Relaxed structures: TiN(001) on NaTaO3(120) (orthorhombic perovskite structure)

The metal film is strained to fit the substrate, and the learned potential PET-MAD placed it. DFT then relaxed the substrate's upper half and the film's two nearest planes, with the rest of the film rigid.

The substrate's slab alone (24 Na, 72 O and 24 Ta atoms), relaxed in r2SCAN+rVV10:
120
Lattice="0 -10.8696 0 13.4578 -5.4348 0 0 0 29.8207" pbc="T T F"
O 5.953 -8.476 5.5
O 5.953 -3.041 5.5
O 12.716 -13.527 5.554
O 12.716 -8.092 5.554
Na 3.781 -8.226 6.118
Na 3.781 -2.792 6.118
Na 10.524 -13.541 6.199
Na 10.524 -8.106 6.199
O 3.587 -11.441 6.743
O 3.587 -6.007 6.743
O 10.336 -10.326 6.775
O 10.336 -4.891 6.775
O 8.191 -12.22 6.868
O 8.191 -6.785 6.868
Ta 6.858 -13.55 6.979
Ta 0.262 -8.108 7.011
Ta 6.858 -8.115 6.979
Ta 0.262 -2.673 7.011
O 1.773 -9.252 7.057
O 1.773 -3.817 7.057
O 0.773 -6.357 7.475
O 0.773 -0.923 7.475
O 7.652 -9.653 7.7
O 7.652 -4.218 7.7
Ta 2.504 -10.9 8.044
Ta 9.204 -10.899 8.034
Ta 2.504 -5.465 8.044
Ta 9.204 -5.464 8.034
Na 12.231 -10.854 8.257
O 5.58 -7.69 8.258
Na 12.231 -5.42 8.257
O 5.58 -2.256 8.258
O 12.582 -14.026 8.396
O 12.582 -8.591 8.396
Na 5.71 -10.842 8.475
Na 5.71 -5.407 8.475
O 10.265 -12.407 8.657
O 10.265 -6.972 8.657
O 3.756 -9.712 8.953
O 3.756 -4.277 8.953
O 3.012 -6.991 9.247
O 3.012 -1.557 9.247
O 10.068 -9.651 9.373
O 10.068 -4.216 9.373
O 7.855 -11.33 9.793
O 7.855 -5.895 9.793
O 1.217 -10.447 9.888
O 1.217 -5.012 9.888
Ta 11.182 -13.587 9.986
Na 1.124 -8.166 10.043
Ta 4.419 -8.152 9.982
Ta 11.182 -8.152 9.986
Na 1.124 -2.732 10.043
Ta 4.419 -2.717 9.982
Na 8.068 -13.656 10.107
Na 8.068 -8.221 10.107
O 12.371 -12.011 10.298
O 12.371 -6.576 10.298
O 5.993 -9.293 10.545
O 5.993 -3.858 10.545
O 5.307 -12.018 10.797
O 5.307 -6.583 10.797
O 12.35 -14.752 11.017
O 12.35 -9.317 11.018
Na 3.232 -10.942 11.219
Na 3.231 -5.508 11.22
Ta 0.118 -10.87 11.332
Ta 6.883 -10.869 11.336
Na 10.187 -10.877 11.279
Ta 0.117 -5.435 11.332
Ta 6.884 -5.434 11.336
Na 10.186 -5.442 11.278
O 10.085 -13.157 11.429
O 10.085 -7.722 11.429
O 3.446 -8.614 11.524
O 3.446 -3.18 11.524
O 1.222 -6.937 11.941
O 1.223 -1.502 11.941
O 8.291 -9.707 12.069
O 8.291 -4.272 12.069
O 7.545 -12.425 12.373
O 7.545 -6.99 12.372
O 1.037 -9.687 12.653
O 1.037 -4.252 12.655
Na 5.58 -8.11 12.84
Na 5.58 -2.676 12.84
O 12.187 -11.311 12.934
O 12.187 -5.876 12.934
Na 12.519 -13.576 13.052
O 5.729 -10.395 13.061
Na 12.52 -8.141 13.054
O 5.729 -4.962 13.062
Ta 8.796 -13.619 13.275
Ta 2.091 -8.175 13.282
Ta 8.796 -8.185 13.274
Ta 2.092 -2.739 13.283
O 3.62 -12.323 13.588
O 3.615 -6.887 13.587
O 10.53 -14.513 13.838
O 10.529 -9.079 13.838
O 9.531 -11.972 14.263
Ta 4.442 -10.812 14.331
Ta 11.04 -10.828 14.311
O 9.531 -6.537 14.261
Ta 4.441 -5.379 14.331
Ta 11.04 -5.392 14.31
O 3.134 -9.457 14.451
O 0.953 -7.619 14.543
O 3.135 -4.022 14.454
O 0.955 -2.18 14.543
O 7.719 -8.724 14.579
O 7.72 -3.293 14.579
Na 0.758 -10.842 15.135
Na 0.758 -5.409 15.129
Na 7.514 -10.948 15.187
Na 7.512 -5.519 15.179
O 5.338 -11.206 15.804
O 12.034 -10.803 15.775
O 5.337 -5.776 15.804
O 12.032 -5.372 15.775

The substrate's slab alone (24 Na, 72 O and 24 Ta atoms), relaxed in r2SCAN+rVV10:
120
Lattice="0 -10.8696 0 13.4578 -5.4348 0 0 0 29.8207" pbc="T T F"
O 5.953 -8.476 5.5
O 5.953 -3.041 5.5
O 12.716 -13.527 5.554
O 12.716 -8.092 5.554
Na 3.781 -8.226 6.118
Na 3.781 -2.792 6.118
Na 10.524 -13.541 6.199
Na 10.524 -8.106 6.199
O 3.587 -11.441 6.743
O 3.587 -6.007 6.743
O 10.336 -10.326 6.775
O 10.336 -4.891 6.775
O 8.191 -12.22 6.868
O 8.191 -6.785 6.868
Ta 6.858 -13.55 6.979
Ta 0.262 -8.108 7.011
Ta 6.858 -8.115 6.979
Ta 0.262 -2.673 7.011
O 1.773 -9.252 7.057
O 1.773 -3.817 7.057
O 0.773 -6.357 7.475
O 0.773 -0.923 7.475
O 7.652 -9.653 7.7
O 7.652 -4.218 7.7
Ta 2.504 -10.9 8.044
Ta 9.204 -10.899 8.034
Ta 2.504 -5.465 8.044
Ta 9.204 -5.464 8.034
Na 12.231 -10.854 8.257
O 5.58 -7.69 8.258
Na 12.231 -5.42 8.257
O 5.58 -2.256 8.258
O 12.582 -14.026 8.396
O 12.582 -8.591 8.396
Na 5.71 -10.842 8.475
Na 5.71 -5.407 8.475
O 10.265 -12.407 8.657
O 10.265 -6.972 8.657
O 3.756 -9.712 8.953
O 3.756 -4.277 8.953
O 3.012 -6.991 9.247
O 3.012 -1.557 9.247
O 10.068 -9.651 9.373
O 10.068 -4.216 9.373
O 7.855 -11.33 9.793
O 7.855 -5.895 9.793
O 1.217 -10.447 9.888
O 1.217 -5.012 9.888
Ta 11.182 -13.587 9.986
Na 1.124 -8.166 10.043
Ta 4.419 -8.152 9.982
Ta 11.182 -8.152 9.986
Na 1.124 -2.732 10.043
Ta 4.419 -2.717 9.982
Na 8.068 -13.656 10.107
Na 8.068 -8.221 10.107
O 12.371 -12.011 10.298
O 12.371 -6.576 10.298
O 5.993 -9.293 10.545
O 5.993 -3.858 10.545
O 5.307 -12.02 10.798
O 5.307 -6.585 10.798
O 12.347 -14.755 11.015
O 12.347 -9.32 11.015
Na 3.234 -10.939 11.213
Na 3.234 -5.504 11.213
Ta 0.118 -10.871 11.332
Ta 6.884 -10.869 11.337
Na 10.187 -10.876 11.279
Ta 0.118 -5.436 11.332
Ta 6.884 -5.434 11.337
Na 10.187 -5.441 11.279
O 10.085 -13.157 11.429
O 10.085 -7.722 11.429
O 3.444 -8.615 11.523
O 3.444 -3.18 11.523
O 1.233 -6.93 11.944
O 1.233 -1.496 11.944
O 8.289 -9.706 12.07
O 8.289 -4.271 12.07
O 7.548 -12.423 12.374
O 7.548 -6.988 12.374
O 1.026 -9.678 12.65
O 1.026 -4.243 12.65
Na 5.59 -8.119 12.836
Na 5.59 -2.684 12.836
O 12.187 -11.316 12.932
O 12.187 -5.881 12.932
Na 12.524 -13.579 13.052
O 5.72 -10.401 13.06
Na 12.524 -8.144 13.052
O 5.72 -4.966 13.06
Ta 8.8 -13.618 13.275
Ta 2.095 -8.178 13.284
Ta 8.8 -8.183 13.275
Ta 2.095 -2.743 13.284
O 3.641 -6.924 13.612
O 3.641 -1.49 13.612
O 10.531 -14.517 13.837
O 10.531 -9.082 13.837
O 9.536 -11.974 14.266
Ta 4.441 -10.826 14.335
Ta 11.045 -10.829 14.311
O 9.536 -6.539 14.266
Ta 4.441 -5.392 14.335
Ta 11.045 -5.394 14.311
O 3.109 -9.494 14.446
O 3.109 -4.06 14.446
O 0.964 -7.61 14.545
O 0.964 -2.176 14.545
O 7.721 -8.725 14.579
O 7.721 -3.29 14.579
Na 0.773 -10.833 15.134
Na 0.773 -5.399 15.134
Na 7.518 -10.944 15.19
Na 7.518 -5.509 15.19
O 5.344 -11.19 15.813
O 12.044 -10.804 15.772
O 5.344 -5.755 15.813
O 12.044 -5.369 15.772

The strained film alone (68 N and 68 Ti atoms), relaxed in r2SCAN+rVV10:
136
Lattice="0 -10.8696 0 13.4578 -5.4348 0 0 0 29.8207" pbc="T T F"
N 10.439 -13.227 17.985
N 6.48 -12.268 17.985
N 12.813 -11.629 17.985
N 2.522 -11.309 17.985
N 8.855 -10.67 17.985
N 4.897 -9.711 17.985
N 11.23 -9.071 17.985
N 0.939 -8.751 17.985
N 7.272 -8.112 17.985
N 3.314 -7.153 17.985
N 9.647 -6.514 17.985
N 5.689 -5.554 17.985
N 12.022 -4.915 17.985
N 1.731 -4.595 17.985
N 8.064 -3.956 17.985
N 4.105 -2.997 17.985
N 0.147 -2.038 17.985
Ti 12.418 -13.707 18.15
Ti 8.46 -12.747 18.15
Ti 4.501 -11.788 18.15
Ti 10.835 -11.149 18.15
Ti 0.543 -10.829 18.15
Ti 6.876 -10.19 18.15
Ti 13.209 -9.55 18.15
Ti 2.918 -9.231 18.15
Ti 9.251 -8.591 18.15
Ti 5.293 -7.632 18.15
Ti 11.626 -6.993 18.15
Ti 1.335 -6.673 18.15
Ti 7.668 -6.034 18.15
Ti 3.71 -5.075 18.15
Ti 10.043 -4.435 18.15
Ti 6.085 -3.476 18.15
Ti 2.126 -2.517 18.15
N 12.418 -13.706 20.164
Ti 10.439 -13.227 20.167
N 8.459 -12.747 20.164
Ti 6.48 -12.268 20.166
N 4.501 -11.788 20.164
Ti 12.814 -11.628 20.167
Ti 2.522 -11.309 20.166
N 10.834 -11.149 20.164
N 0.543 -10.829 20.164
Ti 8.855 -10.669 20.166
N 6.876 -10.19 20.164
Ti 4.897 -9.71 20.166
N 13.209 -9.55 20.164
N 2.918 -9.231 20.164
Ti 11.23 -9.071 20.166
Ti 0.939 -8.751 20.166
N 9.251 -8.591 20.164
Ti 7.272 -8.112 20.166
N 5.293 -7.632 20.164
Ti 3.314 -7.153 20.166
N 11.626 -6.993 20.164
N 1.335 -6.673 20.164
Ti 9.647 -6.513 20.166
N 7.668 -6.034 20.164
Ti 5.689 -5.554 20.167
N 3.71 -5.075 20.164
Ti 12.022 -4.915 20.166
Ti 1.731 -4.595 20.166
N 10.043 -4.435 20.164
Ti 8.064 -3.956 20.166
N 6.085 -3.476 20.164
Ti 4.106 -2.997 20.167
N 2.126 -2.517 20.164
Ti 0.147 -2.037 20.166
Ti 12.417 -13.707 22.307
N 10.438 -13.228 22.307
Ti 8.459 -12.748 22.307
N 6.48 -12.268 22.307
Ti 4.501 -11.789 22.307
N 12.813 -11.629 22.307
N 2.522 -11.309 22.307
Ti 10.834 -11.15 22.307
Ti 0.543 -10.83 22.307
N 8.855 -10.67 22.307
Ti 6.876 -10.19 22.307
N 4.897 -9.711 22.307
Ti 13.209 -9.551 22.307
Ti 2.918 -9.231 22.307
N 11.23 -9.072 22.307
N 0.939 -8.752 22.307
Ti 9.251 -8.592 22.307
N 7.272 -8.113 22.307
Ti 5.293 -7.633 22.307
N 3.313 -7.153 22.307
Ti 11.626 -6.994 22.307
Ti 1.334 -6.674 22.307
N 9.647 -6.514 22.307
Ti 7.667 -6.035 22.307
N 5.688 -5.555 22.307
Ti 3.709 -5.075 22.307
N 12.021 -4.916 22.307
N 1.73 -4.596 22.307
Ti 10.042 -4.436 22.307
N 8.063 -3.957 22.307
Ti 6.084 -3.477 22.307
N 4.105 -2.997 22.307
Ti 2.126 -2.518 22.307
N 0.147 -2.038 22.307
N 12.417 -13.707 24.42
Ti 10.438 -13.228 24.42
N 8.459 -12.748 24.42
Ti 6.48 -12.268 24.42
N 4.501 -11.789 24.42
Ti 12.813 -11.629 24.42
Ti 2.522 -11.309 24.42
N 10.834 -11.15 24.42
N 0.543 -10.83 24.42
Ti 8.855 -10.67 24.42
N 6.876 -10.19 24.42
Ti 4.897 -9.711 24.42
N 13.209 -9.551 24.42
N 2.918 -9.231 24.42
Ti 11.23 -9.072 24.42
Ti 0.939 -8.752 24.42
N 9.251 -8.592 24.42
Ti 7.272 -8.113 24.42
N 5.293 -7.633 24.42
Ti 3.314 -7.153 24.42
N 11.626 -6.994 24.42
N 1.334 -6.674 24.42
Ti 9.647 -6.514 24.42
N 7.667 -6.035 24.42
Ti 5.688 -5.555 24.42
N 3.709 -5.075 24.42
Ti 12.021 -4.916 24.42
Ti 1.73 -4.596 24.42
N 10.042 -4.436 24.42
Ti 8.063 -3.957 24.42
N 6.084 -3.477 24.42
Ti 4.105 -2.997 24.42
N 2.126 -2.518 24.42
Ti 0.147 -2.038 24.42
